Relaxed surfaces of Co10GaB3 (Fm-3m)

Miller indices refer to the conventional cell with roughly a = 10.4 Å. A slab's termination, or an adsorbate's site, needn't be the most stable one. Unless it was free, the lattice is the bulk crystal's, which may come from another functional.

A (111) slab with H added as an adsorbate (12 B, 40 Co, 4 Ga and 1 H atoms, net moment 46.5 μB), relaxed in RPBE with the first 28 atoms held:
57
Lattice="7.4267 0 0 -3.7133 6.4317 0 0 0 25.2555" pbc="T T F"
Co 0 0 5.814
B 1.649 0.952 6.588
B 5.777 0.952 6.588
Ga 0 4.288 6.572
B 3.713 4.527 6.588
Co 3.713 0.686 6.916
Co 2.45 2.873 6.916
Co 4.976 2.873 6.916
Co 0 1.989 7.181
Co -1.99 5.437 7.181
Co 1.99 5.437 7.181
Co 1.764 1.019 8.617
Co 5.662 1.019 8.617
Co 3.713 4.394 8.617
Co -1.25 3.566 8.918
Co 1.25 3.566 8.918
Co 0 5.731 8.918
B 0 1.904 9.246
B -2.065 5.48 9.246
B 2.065 5.48 9.246
Ga 3.713 2.144 9.416
Co 0 0 10.039
Co 2.472 0.007 10.932
Co 4.955 0.007 10.932
Co 1.242 2.137 10.932
Co 6.185 2.137 10.932
Co 2.483 4.288 10.932
Co 4.944 4.288 10.932
Co 3.713 2.143 11.807
Ga 3.712 6.429 12.456
B 3.713 0.243 12.627
B 2.07 3.093 12.628
B 5.355 3.093 12.629
Co -0.001 2.859 12.948
Co -1.234 4.998 12.949
Co 1.233 4.998 12.948
Co 1.989 1.146 13.263
Co 5.436 1.146 13.263
Co 3.712 4.135 13.261
Co 3.712 0.024 14.722
Co 1.888 3.193 14.724
Co 5.537 3.193 14.724
Co -0.001 1.418 14.917
Co -2.477 5.72 14.935
Co 2.474 5.72 14.935
B 2.067 1.199 15.296
B 5.356 1.199 15.296
B 3.712 4.042 15.287
Ga -0.001 4.261 16.082
Co 3.712 2.139 16.218
Co -1.228 2.131 16.934
Co 1.225 2.13 16.934
Co 2.465 4.272 16.898
Co 4.958 4.273 16.897
Co -1.222 6.401 16.899
Co 1.218 6.401 16.899
H -0.002 1.857 18.051

A (111) slab with H added as an adsorbate (12 B, 40 Co, 4 Ga and 1 H atoms, net moment 47.7 μB), relaxed in RPBE with the first 28 atoms held:
57
Lattice="7.4267 0 0 -3.7133 6.4317 0 0 0 25.2555" pbc="T T F"
Ga 0 4.288 5.425
Co -1.24 2.153 5.859
Co 1.24 2.153 5.859
Co -2.469 4.281 5.859
Co 2.469 4.281 5.859
Co -1.228 6.429 5.859
Co 1.228 6.429 5.859
Co 3.713 2.144 6.61
B 2.068 1.194 7.478
B 5.359 1.194 7.478
B 3.713 4.044 7.478
Co 0 1.428 7.812
Co -2.477 5.718 7.812
Co 2.477 5.718 7.812
Co -1.821 3.236 8.034
Co 1.821 3.236 8.034
Co 0 6.391 8.034
Co 1.966 1.135 9.505
Co 5.46 1.135 9.505
Co 3.713 4.161 9.505
Co 0 2.854 9.796
Co -1.242 5.005 9.796
Co 1.242 5.005 9.796
B 3.713 0.24 10.138
B 2.065 3.096 10.138
B 5.362 3.096 10.138
Ga 0 0 10.308
Co 3.713 2.144 10.932
Co 2.472 0.006 11.83
Co 4.955 0.006 11.83
Co 1.241 2.137 11.83
Co 6.185 2.137 11.83
Co 2.483 4.288 11.83
Co 4.944 4.288 11.83
Co 0 0 12.721
Ga 3.713 2.144 13.333
B 0 1.914 13.524
B -2.055 5.474 13.524
B 2.055 5.474 13.524
Co -1.257 3.562 13.865
Co 1.257 3.562 13.865
Co 0 5.739 13.865
Co 1.765 1.019 14.136
Co 5.661 1.019 14.136
Co 3.713 4.393 14.136
Co 0 1.997 15.574
Co -1.984 5.433 15.574
Co 1.984 5.433 15.574
Co 3.713 0.692 15.913
Co 2.456 2.87 15.913
Co 4.971 2.87 15.913
B 1.626 0.939 16.159
B 5.801 0.939 16.159
Ga 0 4.288 16.206
B 3.713 4.554 16.159
H 3.713 2.144 16.873
Co 0 0 16.961

A (111) slab (12 B, 40 Co and 4 Ga atoms, net moment 47.6 μB), relaxed in RPBE with the first 28 atoms held:
56
Lattice="7.4267 0 0 -3.7133 6.4317 0 0 0 25.2555" pbc="T T F"
Co 0 0 5.814
B 1.649 0.952 6.588
B 5.777 0.952 6.588
Ga 0 4.288 6.572
B 3.713 4.527 6.588
Co 3.713 0.686 6.916
Co 2.45 2.873 6.916
Co 4.976 2.873 6.916
Co 0 1.989 7.181
Co -1.99 5.437 7.181
Co 1.99 5.437 7.181
Co 1.764 1.019 8.617
Co 5.662 1.019 8.617
Co 3.713 4.394 8.617
Co -1.25 3.566 8.918
Co 1.25 3.566 8.918
Co 0 5.731 8.918
B 0 1.904 9.246
B -2.065 5.48 9.246
B 2.065 5.48 9.246
Ga 3.713 2.144 9.416
Co 0 0 10.039
Co 2.472 0.007 10.932
Co 4.955 0.007 10.932
Co 1.242 2.137 10.932
Co 6.185 2.137 10.932
Co 2.483 4.288 10.932
Co 4.944 4.288 10.932
Co 3.713 2.144 11.805
Ga 7.425 0 12.469
B 3.713 0.245 12.619
B 2.068 3.094 12.619
B 5.357 3.093 12.619
Co -0.001 2.859 12.948
Co -1.238 5.002 12.948
Co 1.237 5.002 12.948
Co 2.005 1.158 13.283
Co 5.42 1.158 13.284
Co 3.712 4.116 13.284
Co -1.809 3.244 14.734
Co 1.806 3.244 14.734
Co -0.001 6.375 14.734
Co -0.001 1.432 14.945
Co -2.474 5.716 14.945
Co 2.471 5.716 14.945
B 2.063 1.192 15.295
B 5.36 1.192 15.295
B 3.712 4.047 15.295
Co 3.712 2.144 16.148
Co -1.241 2.155 16.906
Co 1.238 2.155 16.906
Co -2.468 4.281 16.906
Co 2.466 4.281 16.906
Co -1.229 6.428 16.906
Co 1.226 6.428 16.906
Ga -0.001 4.288 17.347

A (111) slab (12 B, 40 Co and 4 Ga atoms, net moment 55.2 μB), relaxed in r2SCAN with the first 22 atoms held:
56
Lattice="7.3227 0 0 -3.6613 6.3416 0 0 0 25.1116" pbc="T T F"
Co 0 2.002 10.707
Co -1.928 5.341 10.707
Co 1.928 5.341 10.707
Co 3.661 0.697 10.985
Co 2.434 2.822 10.985
Co 4.888 2.822 10.985
B 1.603 0.925 11.308
B 5.72 0.925 11.308
B 3.661 4.491 11.308
Ga 0 4.228 11.494
Co 0 0 12.123
Co -1.208 2.114 12.989
Co 1.208 2.114 12.989
Co -2.434 4.239 12.989
Co 2.434 4.239 12.989
Co -1.227 6.33 12.989
Co 1.227 6.33 12.989
Co 0 4.228 13.855
Ga 0 0 14.484
B -1.603 3.303 14.67
B 1.603 3.303 14.67
B 0 6.078 14.67
Ga 3.661 2.114 6.59
Co 2.444 0.023 7.084
Co 4.879 0.023 7.084
Co 1.242 2.105 7.084
Co 6.081 2.105 7.084
Co 2.459 4.214 7.084
Co 4.864 4.214 7.084
Co 0 0 7.844
B 0 1.897 8.696
B -2.018 5.393 8.696
B 2.018 5.393 8.696
Co -1.23 3.517 9.041
Co 1.23 3.517 9.041
Co 0 5.649 9.041
Co 1.869 1.079 9.25
Co 5.454 1.079 9.25
Co 3.661 4.184 9.25
Co 2.409 1.391 14.99
Co 4.914 1.391 14.99
Co 3.661 3.56 14.99
Co 0 2.213 15.264
Co -1.745 5.235 15.264
Co 1.745 5.235 15.264
Co -1.67 3.264 16.704
Co 1.67 3.264 16.704
Co 0 6.156 16.704
Co 1.264 0.73 16.943
Co 6.059 0.73 16.943
Co 3.661 4.883 16.943
Ga 3.661 2.114 17.225
B 0 2.286 17.29
B -1.682 5.199 17.29
B 1.682 5.199 17.29
Co 0 4.228 18.031

A (110) slab (18 B, 60 Co and 6 Ga atoms, net moment 82.5 μB), relaxed in r2SCAN with the first 28 atoms held:
84
Lattice="7.3227 0 0 0 10.3558 0 0 0 23.7965" pbc="T T F"
Co 1.227 1.735 10.691
Co 6.096 1.735 10.691
Co 3.661 5.178 10.671
Co 1.227 8.621 10.691
Co 6.096 8.621 10.691
B 1.603 5.178 11.066
B 5.72 5.178 11.066
Co 0 3.952 11.197
Co 0 6.404 11.197
Co 3.661 1.226 11.392
Co 3.661 9.13 11.392
B 2.059 0 11.523
B 5.264 0 11.523
Co 0 0 11.918
Co 2.434 3.443 11.898
Co 4.888 3.443 11.898
Co 2.434 6.913 11.898
Co 4.888 6.913 11.898
Co 1.928 1.226 13.125
Co 5.395 1.226 13.125
B 3.661 2.266 13.125
Ga 0 2.589 13.125
Co 1.208 5.178 13.125
Co 6.115 5.178 13.125
Ga 0 7.767 13.125
B 3.661 8.089 13.125
Co 1.928 9.13 13.125
Co 5.395 9.13 13.125
Co 2.487 3.402 7.187
Co 4.836 3.402 7.187
Co 2.487 6.954 7.187
Co 4.836 6.954 7.187
Co 0 0 7.289
B 2.085 0 7.438
B 5.238 0 7.438
Co 3.661 1.233 7.506
Co 3.661 9.122 7.506
Co 0 3.886 7.645
Co 0 6.469 7.645
B 1.569 5.178 7.742
B 5.754 5.178 7.742
Co 1.261 1.723 8.214
Co 6.062 1.723 8.214
Co 3.661 5.178 8.241
Co 1.261 8.632 8.214
Co 6.062 8.632 8.214
Co 1.708 3.961 9.438
Co 5.615 3.961 9.438
Co 1.708 6.395 9.438
Co 5.615 6.395 9.438
Co 2.473 0 9.473
Co 4.85 0 9.473
Ga 3.661 2.587 9.511
B 0 2.866 9.453
B 0 7.49 9.453
Ga 3.661 7.769 9.511
Co 0 0 14.384
Co 2.452 3.459 14.383
Co 4.871 3.459 14.383
Co 2.452 6.897 14.383
Co 4.871 6.897 14.383
B 2.027 0 14.695
B 5.296 0 14.695
Co 3.661 1.228 14.845
Co 3.661 9.128 14.845
Co 0 3.97 15.031
Co 0 6.386 15.031
B 1.622 5.178 15.214
B 5.701 5.178 15.214
Co 1.252 1.737 15.608
Co 6.071 1.737 15.608
Co 1.252 8.619 15.608
Co 6.071 8.619 15.608
Co 3.661 5.178 15.739
Co 2.484 0 16.655
Co 4.838 0 16.655
B 0 2.838 16.68
B 0 7.518 16.68
Ga 3.661 2.588 16.751
Co 1.656 3.935 16.792
Co 5.666 3.935 16.792
Co 1.656 6.42 16.792
Co 5.666 6.42 16.792
Ga 3.661 7.767 16.751

A (210) slab (30 B, 100 Co and 10 Ga atoms, net moment 138 μB), relaxed in r2SCAN with the first 49 atoms held:
140
Lattice="10.3558 0 0 -5.1779 11.5781 0 0 0 25.8578" pbc="T T F"
B 5.178 11.29 10.887
Ga -2.589 5.789 11.032
Ga 2.589 5.789 11.032
B 5.178 0.289 11.176
Co 1.735 0.764 11.413
Co 8.621 0.764 11.413
Co 0 4.644 11.413
Co -1.735 8.487 11.426
Co 1.735 8.487 11.426
Co -3.952 9.811 11.518
Co 3.952 9.811 11.518
Co 3.952 3.96 11.641
Co 6.404 3.96 11.641
B 5.178 8.249 11.901
B 2.912 2.316 12.189
B 7.444 2.316 12.189
Co 5.178 6.171 12.177
Co 0 10.038 12.202
B 0 7.96 12.478
Co 3.952 0.671 12.738
Co 6.404 0.671 12.738
Co -1.226 6.399 12.86
Co 1.226 6.399 12.86
Co 1.735 3.868 12.965
Co 8.621 3.868 12.965
Co -3.443 7.723 12.953
Co 3.443 7.723 12.953
Co 5.178 11.566 12.965
B 5.178 4.343 13.203
Ga -2.589 10.42 13.347
Ga 2.589 10.42 13.347
B 0 4.92 13.492
Co 1.735 1.54 13.741
Co 8.621 1.54 13.741
Co 3.443 5.395 13.729
Co 6.913 5.395 13.729
Co 5.178 9.275 13.729
Co 3.952 2.864 13.834
Co 6.404 2.864 13.834
Co -1.226 8.592 13.957
Co 1.226 8.592 13.957
B 5.178 1.302 14.217
Co 0 3.092 14.517
B -2.266 6.947 14.505
B 2.266 6.947 14.505
Co 0 10.802 14.493
B 0 1.014 14.794
Co -1.226 5.302 15.053
Co 1.226 5.302 15.053
Co -1.295 6.359 7.132
Co 1.295 6.359 7.132
Co 0 8.547 7.601
Co 0 0.884 7.734
B 2.291 4.663 7.664
B 8.064 4.663 7.664
B 5.178 10.155 7.991
Co -1.209 3.008 8.1
Co 1.209 3.008 8.1
Co 3.916 8.657 8.216
Co 6.44 8.657 8.216
Co 3.406 6.168 8.417
Co 6.95 6.168 8.417
Co -1.669 10.055 8.385
Co 1.669 10.055 8.385
Co 5.178 2.239 8.452
Ga 2.7 1.133 8.579
Ga 7.656 1.133 8.579
B 0 6.666 8.637
B 5.178 7.174 8.759
Co 3.431 3.741 9.015
Co 6.925 3.741 9.015
Co 0 11.544 9.047
Co -1.732 7.732 9.094
Co 1.732 7.732 9.094
Co -1.217 5.18 9.218
Co 1.217 5.18 9.218
Co -3.939 10.924 9.28
Co 3.939 10.924 9.28
B 0 3.611 9.614
Co 0 1.557 9.913
Co 5.178 5.394 9.851
B -2.924 9.285 9.857
B 2.924 9.285 9.857
B 5.178 3.347 10.166
Co 3.952 7.613 10.404
Co 6.404 7.613 10.404
Co 3.941 1.751 10.539
Co 6.415 1.751 10.539
Co 1.752 3.098 10.645
Co 8.604 3.098 10.645
Co 0 6.928 10.685
Co -1.74 10.818 10.666
Co 1.74 10.818 10.666
Co -3.952 11.019 15.207
Co 3.952 11.019 15.207
Co 3.45 0.785 15.277
Co 6.906 0.785 15.277
Co 5.178 4.63 15.293
Co -3.472 8.48 15.313
Co 3.472 8.48 15.313
B 0 8.981 15.514
Ga 2.631 3.513 15.638
Ga 7.725 3.513 15.638
B 5.178 9.552 15.894
Co 5.178 2.365 16.006
Co -1.74 10.02 15.985
Co 1.74 10.02 15.985
Co 3.466 6.192 16.147
Co 6.89 6.192 16.147
Co -1.218 7.494 16.109
Co 1.218 7.494 16.109
Co 1.237 1.671 16.282
Co 9.119 1.671 16.282
B 0 5.921 16.511
Co 0 3.87 16.846
B -2.867 11.57 16.825
B 2.867 11.57 16.825
Co 5.178 7.742 16.959
B 5.178 5.655 17.1
Co -3.921 9.937 17.46
Co 3.921 9.937 17.46
Co 3.553 1.575 17.608
Co 6.803 1.575 17.608
Co 3.94 4.139 17.566
Co 6.416 4.139 17.566
Co -1.753 5.445 17.571
Co 1.753 5.445 17.571
Co 0 9.247 17.619
B 0 2.093 17.947
B 5.178 2.694 18.033
Ga -2.475 8.115 17.963
Ga 2.475 8.115 17.963
Co 1.832 3.13 18.153
Co 8.524 3.13 18.153
Co -1.594 10.823 18.228
Co 1.594 10.823 18.228
Co 0 7.007 18.251
Co 1.294 0.619 18.44
Co 9.062 0.619 18.44
B 5.178 10.743 18.682

A (311) slab (24 B, 80 Co and 8 Ga atoms, net moment 109.5 μB), relaxed in r2SCAN with the first 40 atoms held:
112
Lattice="7.3227 0 0 -3.6613 12.1433 0 0 0 26.546" pbc="T T F"
Co 1.734 4.938 11.074
Co 5.589 4.938 11.074
B 3.661 8.969 11.11
Ga 0 8.831 11.402
B 1.603 2.966 11.499
B 5.72 2.966 11.499
Co 3.661 3.324 11.667
Co 2.434 7.358 11.651
Co 4.888 7.358 11.651
Co -1.227 11.398 11.667
Co 1.227 11.398 11.667
Co 0 6.507 11.813
Co 0 2.325 12.552
Co 2.434 1.474 12.714
Co 4.888 1.474 12.714
Co 3.661 5.508 12.697
Co -2.434 9.577 12.697
Co 2.434 9.577 12.697
B -1.603 5.865 12.866
B 1.603 5.865 12.866
Ga 0 0 12.963
Co 1.734 3.893 13.291
Co 5.589 3.893 13.291
B 0 12.006 13.255
Co 0 9.994 13.457
Co -1.208 7.728 13.744
Co 1.208 7.728 13.744
Co 0 5.461 14.03
B 0 3.449 14.232
Co -1.734 11.562 14.196
Co 1.734 11.562 14.196
Ga 3.661 3.312 14.524
B -1.603 9.59 14.621
B 1.603 9.59 14.621
Co 1.227 1.838 14.773
Co 6.096 1.838 14.773
Co 2.434 5.878 14.79
Co 4.888 5.878 14.79
Co 3.661 9.947 14.79
Co 3.661 0.987 14.935
Co 3.661 8.738 7.235
B 3.661 10.692 7.191
Co 2.532 6.47 7.698
Co 4.791 6.47 7.698
Co 3.661 4.232 7.769
Co -1.888 10.43 7.969
Co 1.887 10.43 7.969
B 3.662 2.241 8.195
B -1.99 8.438 8.308
B 1.99 8.438 8.308
Ga 0 2.237 8.362
Co 2.403 0.728 8.525
Co 4.92 0.728 8.526
Co -1.203 4.708 8.543
Co 1.202 4.708 8.543
Co 3.661 12.016 8.608
Co 0 8.862 8.651
Co 3.661 7.816 9.448
Co 2.407 2.985 9.518
Co 4.914 2.985 9.519
Co 0 11.064 9.523
Co -1.242 6.976 9.578
Co 1.242 6.976 9.578
B -2.062 11.411 9.729
B 2.062 11.41 9.729
Ga 3.661 5.449 9.88
B 0 5.391 10.119
Co -1.926 9.413 10.157
Co 1.926 9.413 10.157
Co 0 3.386 10.381
Co 1.201 1.109 10.61
Co 6.121 1.109 10.61
Co 3.661 10.988 10.892
Co 0 8.994 15.69
Co 0 0.017 15.774
Co -1.221 4.054 15.818
Co 1.221 4.055 15.818
Co -2.439 8.11 15.87
Co 2.439 8.11 15.869
B 2.045 0.348 15.981
B 5.278 0.348 15.981
Ga 0 6.667 16.057
B 3.661 6.496 16.421
Co -1.818 10.51 16.439
Co 1.818 10.51 16.439
Co 3.662 4.462 16.586
Co 2.457 2.187 16.856
Co 4.866 2.187 16.855
Co 0 12.074 17.094
Co 1.909 6.029 17.292
Co 5.414 6.03 17.292
B 0 10.06 17.344
B 2.087 4.04 17.741
B 5.236 4.04 17.741
Co 1.157 0.368 17.939
Co 6.165 0.368 17.939
Ga 3.661 9.907 17.942
Co 0 4.417 17.953
Co -1.284 8.524 17.967
Co 1.284 8.524 17.966
Co 3.661 7.495 18.196
Co -1.222 10.773 18.821
Co 1.222 10.774 18.821
Co 1.229 2.533 18.876
Co 6.094 2.533 18.876
Co 3.661 3.347 18.854
Co 0 6.614 18.861
B -1.965 6.996 19.039
B 1.965 6.996 19.038
Ga 3.66 0.997 19.186
Co 1.866 5.014 19.463
Co 5.457 5.014 19.463

A (311) slab (24 B, 80 Co and 8 Ga atoms, net moment 112.5 μB), relaxed in r2SCAN with the first 46 atoms held:
112
Lattice="7.3227 0 0 -3.6613 12.1433 0 0 0 27.4871" pbc="T T F"
Ga 0 8.831 11.402
B 1.603 2.966 11.499
B 5.72 2.966 11.499
Co 3.661 3.324 11.667
Co 2.434 7.358 11.651
Co 4.888 7.358 11.651
Co -1.227 11.398 11.667
Co 1.227 11.398 11.667
Co 0 6.507 11.813
Co 0 2.325 12.552
Co 2.434 1.474 12.714
Co 4.888 1.474 12.714
Co 3.661 5.508 12.697
Co -2.434 9.577 12.697
Co 2.434 9.577 12.697
B -1.603 5.865 12.866
B 1.603 5.865 12.866
Ga 0 0 12.963
Co 1.734 3.893 13.291
Co 5.589 3.893 13.291
B 0 12.006 13.255
Co 0 9.994 13.457
Co -1.208 7.728 13.744
Co 1.208 7.728 13.744
Co 0 5.461 14.03
B 0 3.449 14.232
Co -1.734 11.562 14.196
Co 1.734 11.562 14.196
Ga 3.661 3.312 14.524
B -1.603 9.59 14.621
B 1.603 9.59 14.621
Co 1.227 1.838 14.773
Co 6.096 1.838 14.773
Co 2.434 5.878 14.79
Co 4.888 5.878 14.79
Co 3.661 9.947 14.79
Co 3.661 0.987 14.935
Co 0 8.949 15.674
Co 1.227 4.058 15.82
Co 6.096 4.058 15.82
Co -2.434 8.097 15.836
Co 2.434 8.097 15.836
Co 3.661 12.132 15.82
B 2.059 0.346 15.988
B 5.264 0.346 15.988
Ga 0 6.624 16.085
B 3.658 10.735 7.232
Co 3.66 8.8 7.38
Co 2.507 6.521 7.711
Co 4.802 6.517 7.709
Ga 3.647 4.38 8.014
Co -1.859 10.47 7.982
Co 1.854 10.478 7.973
B -1.973 8.458 8.302
B 1.965 8.466 8.298
Ga -0.028 2.276 8.393
Co 2.4 0.78 8.489
Co 4.842 0.791 8.646
Co -1.216 4.693 8.558
Co 1.204 4.705 8.56
Co -0.004 8.912 8.645
Co 3.661 12.045 8.637
Co 3.655 7.68 9.505
Co 2.477 2.911 9.57
Co 4.853 2.93 9.562
Co -1.23 6.999 9.573
Co 1.222 7.005 9.573
Co -0.02 11.085 9.563
B 2.062 11.42 9.736
B -2.079 11.4 9.757
B -0.004 5.428 10.09
Co 1.94 9.404 10.145
Co -1.951 9.394 10.151
Co 0.002 3.467 10.431
Co 1.225 1.116 10.61
Co 6.154 1.119 10.643
Co 3.654 10.99 10.902
Co 1.896 5.005 10.974
Co 5.43 5.004 10.982
B 3.657 8.972 11.13
B 3.659 6.502 16.407
Co -1.815 10.494 16.441
Co 1.816 10.491 16.446
Co 3.658 4.461 16.587
Co 2.485 2.19 16.864
Co 4.893 2.186 16.893
Co 0.002 12.058 17.1
Co 1.928 6.042 17.32
Co 5.388 6.05 17.318
B -0.01 10.045 17.337
B 2.053 4.044 17.749
B 5.257 4.059 17.737
Co -0.016 4.385 17.919
Co 1.158 0.379 17.955
Co 6.157 0.361 17.954
Co -1.28 8.502 17.962
Co 1.263 8.496 17.959
Ga 3.666 10.13 18.047
Co 3.656 7.718 18.069
Co -0.003 6.599 18.838
Co 1.192 10.737 18.833
Co -1.211 10.776 18.835
Co 1.168 2.522 18.858
Co 3.659 3.425 18.853
Co 6.073 2.517 18.978
B -2.064 6.976 19.112
B 2.059 6.974 19.112
Ga 3.613 1.051 19.156
Co 1.829 4.991 19.522
Co 5.485 4.991 19.517
B 3.659 4.762 20.216
Co 3.659 6.655 20.258

A (210) slab (30 B, 100 Co and 10 Ga atoms, net moment 138.8 μB), relaxed in r2SCAN:
140
Lattice="10.3558 0 0 -5.1779 11.5781 0 0 0 25.5981" pbc="T T F"
Co 0.219 7.681 7.16
B -2.349 11.455 7.212
B -0.012 5.517 7.414
Co -1.23 9.865 7.551
Co 1.216 9.919 7.613
Co -1.247 4.016 7.711
Co 1.315 4.027 7.655
Co 1.841 1.492 7.881
Co 3.635 5.366 7.903
Co 6.768 5.398 7.896
Ga 2.837 7.994 7.941
Co 5.125 9.219 7.858
Co 8.574 1.499 7.965
B 5.235 2.031 8.113
Ga -2.767 8.069 8.073
B 0.06 2.543 8.193
Co 6.489 0.54 8.49
Co 4.031 0.594 8.474
Co 3.546 3.06 8.536
Co 6.864 3.083 8.532
Co 5.193 6.969 8.547
Co -3.479 10.655 8.524
Co 3.379 10.702 8.538
Co -1.252 6.294 8.702
Co 1.295 6.268 8.699
B -0.043 10.577 9.023
Co 0.004 0.74 9.274
B 2.322 4.615 9.291
B 8.071 4.659 9.302
Co -0.003 8.492 9.325
B 5.16 10.253 9.625
Co -1.225 2.954 9.843
Co 1.254 2.953 9.839
Co 3.902 8.684 10.014
Co 6.386 8.693 10.042
Co 5.205 2.291 10.132
Co -1.72 10.033 10.117
Co 1.69 10.038 10.129
Co 3.437 6.177 10.165
Co 6.917 6.192 10.173
B -0.002 6.652 10.281
Ga 2.659 1.106 10.416
Ga 7.735 1.111 10.495
B 5.16 7.246 10.673
Co 5.159 0.025 10.835
Co 3.446 3.848 10.868
Co 6.923 3.862 10.866
Co -1.216 5.175 10.925
Co 1.229 5.167 10.918
Co -1.724 7.7 10.883
Co 1.717 7.692 10.866
Co -3.94 10.903 11.081
Co 3.948 10.882 11.092
B 0.011 3.612 11.331
Co 0.006 1.517 11.567
B -2.903 9.254 11.648
Co 5.185 5.416 11.667
B 2.888 9.251 11.658
B 5.187 3.327 11.914
Co 3.928 7.615 12.219
Co 6.409 7.617 12.222
Co 3.943 1.76 12.299
Co 6.403 1.762 12.306
Co 1.724 3.081 12.386
Co 8.645 3.074 12.373
Co 0.013 6.92 12.417
Co -1.736 10.817 12.443
Co 1.729 10.819 12.436
B 5.179 11.288 12.654
Ga -2.546 5.796 12.798
Ga 2.546 5.782 12.8
B 5.176 0.29 12.944
Co 1.736 0.761 13.155
Co 8.627 0.759 13.162
Co -0.013 4.659 13.181
Co -1.724 8.497 13.212
Co 1.711 8.504 13.225
Co -3.943 9.818 13.299
Co 3.953 9.816 13.292
Co 3.947 3.961 13.376
Co 6.428 3.963 13.379
B 5.169 8.251 13.684
B 2.903 2.324 13.95
B 7.467 2.328 13.94
Co 5.171 6.162 13.931
Co -0.006 10.061 14.031
B -0.011 7.966 14.267
Co 3.94 0.675 14.518
Co 6.408 0.696 14.506
Co -1.717 3.886 14.732
Co 1.724 3.878 14.715
Co -1.229 6.411 14.68
Co 1.216 6.403 14.673
Co -3.446 7.73 14.731
Co 3.433 7.716 14.732
Co -5.159 11.554 14.763
B 5.196 4.332 14.925
Ga 2.621 10.467 15.103
Ga -2.659 10.472 15.183
B 0.002 4.926 15.317
Co 3.439 5.386 15.425
Co 6.919 5.401 15.434
Co 1.72 1.545 15.481
Co 8.666 1.54 15.469
Co 5.151 9.287 15.466
Co 3.97 2.885 15.556
Co 6.454 2.895 15.584
Co -1.254 8.626 15.759
Co 1.225 8.625 15.755
B 5.196 1.325 15.973
Co 0.003 3.086 16.274
B 2.285 6.919 16.296
B -2.322 6.963 16.307
Co -0.004 10.838 16.324
B 0.043 1.001 16.575
Co -1.295 5.31 16.899
Co 1.252 5.284 16.896
Co 3.479 0.923 17.074
Co 6.977 0.876 17.061
Co 5.163 4.609 17.051
Co -3.546 8.518 17.062
Co 3.492 8.496 17.066
Co -4.031 10.985 17.124
Co 3.867 11.038 17.108
B -0.06 9.035 17.405
Ga 2.767 3.509 17.525
B 5.12 9.547 17.485
Co 1.782 10.079 17.634
Co 5.23 2.359 17.74
Ga 7.519 3.584 17.657
Co 3.587 6.18 17.702
Co 6.721 6.212 17.695
Co -1.841 10.086 17.717
Co -1.315 7.551 17.943
Co 1.247 7.562 17.887
Co 1.23 1.713 18.047
Co 9.14 1.659 17.985
B 0.012 6.061 18.184
B 2.349 0.124 18.386
Co -0.219 3.897 18.438

A (111) slab (24 B, 80 Co and 8 Ga atoms, net moment 108.5 μB), relaxed in r2SCAN with the first 36 atoms held:
112
Lattice="7.3227 0 0 0 12.6832 0 0 0 25.9778" pbc="T T F"
Co 0 2.002 11.573
Co 1.928 5.341 11.573
Co 5.395 5.341 11.573
Co 3.661 8.343 11.573
Co 1.734 11.682 11.573
Co 5.589 11.682 11.573
Co 3.661 0.697 11.852
Co 2.434 2.822 11.852
Co 4.888 2.822 11.852
Co 0 7.039 11.852
Co 1.227 9.164 11.852
Co 6.096 9.164 11.852
B 1.603 0.925 12.174
B 5.72 0.925 12.174
B 3.661 4.491 12.174
B 2.059 7.267 12.174
B 5.264 7.267 12.174
B 0 10.833 12.174
Ga 0 4.228 12.36
Ga 3.661 10.569 12.36
Co 0 0 12.989
Co 3.661 6.342 12.989
Co 1.208 2.114 13.855
Co 6.115 2.114 13.855
Co 2.434 4.239 13.855
Co 4.888 4.239 13.855
Co 1.227 6.33 13.855
Co 6.096 6.33 13.855
Co 2.454 8.455 13.855
Co 4.869 8.455 13.855
Co 1.227 10.581 13.855
Co 6.096 10.581 13.855
Co 2.434 12.672 13.855
Co 4.888 12.672 13.855
Co 0 4.228 14.721
Co 3.661 10.569 14.721
Co 0 8.461 7.039
Ga 3.661 2.124 7.452
Co 2.443 0.023 7.943
Co 4.88 0.023 7.943
Co 1.248 2.124 7.947
Co 6.075 2.124 7.947
Co 2.454 4.237 7.925
Co 4.869 4.237 7.925
Co 1.186 6.44 7.928
Co 6.137 6.44 7.928
Co 2.364 8.446 7.916
Co 4.959 8.446 7.916
Co 1.166 10.495 7.937
Co 6.157 10.495 7.937
Co 3.661 6.33 8.614
Co 0 0.02 8.669
B 2.02 5.408 9.547
B 5.303 5.408 9.547
B 3.661 8.228 9.544
Ga 0 8.453 9.454
B 0 1.904 9.559
B 1.631 11.73 9.558
B 5.691 11.73 9.558
Co 1.228 3.533 9.903
Co 6.095 3.533 9.903
Co 0 5.675 9.887
Co 2.424 9.845 9.889
Co 4.899 9.845 9.889
Co 3.661 11.979 9.9
Co 1.86 1.076 10.11
Co 5.463 1.076 10.11
Co 3.661 4.195 10.099
Co 1.962 7.324 10.152
Co 5.36 7.324 10.152
Co 0 10.714 10.157
Ga 3.661 6.389 15.342
Ga 0 12.641 15.35
B 1.612 3.295 15.576
B 5.711 3.295 15.576
B 0 6.087 15.578
B 2.032 9.629 15.566
B 5.29 9.629 15.566
B 3.661 12.453 15.565
Co 3.661 3.575 15.85
Co 2.402 1.396 15.865
Co 4.921 1.396 15.865
Co 1.259 7.719 15.869
Co 6.063 7.719 15.869
Co 0 9.897 15.877
Co 0 2.184 16.096
Co 1.767 5.243 16.098
Co 5.555 5.243 16.098
Co 1.936 11.57 16.149
Co 5.387 11.57 16.149
Co 3.661 8.584 16.156
Co 1.536 3.335 17.595
Co 5.786 3.335 17.595
Co 0 5.976 17.597
Co 1.962 9.594 17.597
Co 5.36 9.594 17.597
Co 3.661 12.547 17.597
Co 1.28 0.734 17.817
Co 6.043 0.734 17.817
Co 3.661 4.857 17.815
Co 2.394 7.078 17.826
Co 4.929 7.078 17.826
Co 0 11.239 17.813
B 0 2.224 18.095
Ga 3.661 2.214 18.065
B 1.735 5.221 18.097
B 5.588 5.221 18.097
Ga 0 8.341 18.088
B 3.661 8.639 18.165
B 1.984 11.54 18.167
B 5.339 11.54 18.167
Co 3.661 10.579 18.888
